Relaxed surfaces of ZnSiAs2 (I-42d)

Miller indices refer to the conventional cell with roughly a = 5.6 Å, c = 10.9 Å. A slab's termination, or an adsorbate's site, needn't be the most stable one. Unless it was free, the lattice is the bulk crystal's, which may come from another functional.

A (001) slab (24 As, 12 Si and 12 Zn atoms), relaxed in r2SCAN+rVV10:
48
Lattice="5.5858 0 0 0 11.1716 0 0 0 30.2798" pbc="T T F"
As 1.791 3.522 6.824
As 3.745 1.915 6.855
Si 5.57 2.732 8.248
Zn 3.09 0.309 8.506
Zn 2.472 5.092 8.479
Si 0.784 9.014 8.597
As 1.25 6.925 9.54
As 1.233 1.336 9.717
As 4.343 4.183 9.685
As 4.332 9.72 9.672
Zn 2.761 2.793 10.994
Zn 2.754 8.357 10.958
Si 5.552 5.62 11.071
Si 5.519 11.167 11.118
As 4.123 1.346 12.438
As 1.37 4.264 12.399
As 4.129 6.945 12.407
As 1.377 9.822 12.406
Zn 5.552 2.802 13.766
Si 2.756 5.585 13.776
Zn 5.552 8.385 13.774
Si 2.747 11.167 13.79
As 1.406 1.396 15.14
As 4.091 4.191 15.136
As 1.421 6.982 15.14
As 4.091 9.773 15.144
Si 2.747 2.797 16.49
Zn 5.552 5.579 16.506
Si 2.756 8.38 16.503
Zn 5.552 11.163 16.514
As 4.123 1.447 17.842
As 1.377 4.143 17.874
As 4.129 7.02 17.873
As 1.37 9.7 17.88
Si 5.519 2.797 19.162
Si 5.552 8.345 19.209
Zn 2.761 0 19.286
Zn 2.754 5.607 19.322
As 1.233 1.457 20.563
As 4.332 4.245 20.608
As 4.343 9.782 20.595
As 1.25 7.04 20.739
Si 0.784 4.95 21.683
Zn 3.09 2.484 21.774
Zn 2.472 8.873 21.801
Si 5.57 0.061 22.032
As 3.745 0.878 23.425
As 1.791 10.442 23.456

A (110) slab (20 As, 10 Si and 10 Zn atoms), relaxed in r2SCAN+rVV10 with the first 16 atoms held:
40
Lattice="6.728 0 0 -2.0905 6.395 0 0 0 31.811" pbc="T T F"
Si 0 0 12.943
Zn 2.319 3.197 12.943
As 2.404 5.635 12.895
As 0.029 2.359 12.992
Zn 3.364 0 14.918
Si -1.045 3.197 14.918
As -1.017 5.556 14.869
As 3.45 2.437 14.967
As 0.086 2.437 16.844
Zn 0 0 16.893
Si 2.319 3.197 16.893
As 2.347 5.556 16.942
As 3.393 2.359 18.819
Si 3.364 0 18.868
Zn -1.045 3.197 18.868
As -0.96 5.635 18.916
As -1.139 5.645 6.603
As 3.339 2.613 6.945
Zn 3.006 0.202 7.437
Si 5.415 3.581 7.48
As 0.07 2.385 8.916
Zn -2.037 6.299 8.857
Si 2.293 3.206 8.966
As 2.36 5.565 9.067
As 3.37 2.375 10.913
Si 3.371 0.016 10.985
Zn 5.665 3.19 10.977
As -0.956 5.642 10.994
Si 0.007 0.016 20.826
Zn 2.301 3.19 20.834
As 2.408 5.642 20.818
As 0.006 2.375 20.898
As -1.004 5.565 22.744
Si 5.657 3.206 22.845
As 3.434 2.385 22.895
Zn 1.327 6.299 22.955
Si 2.051 3.581 24.331
Zn 6.37 0.202 24.374
As -0.025 2.613 24.866
As 2.225 5.645 25.208
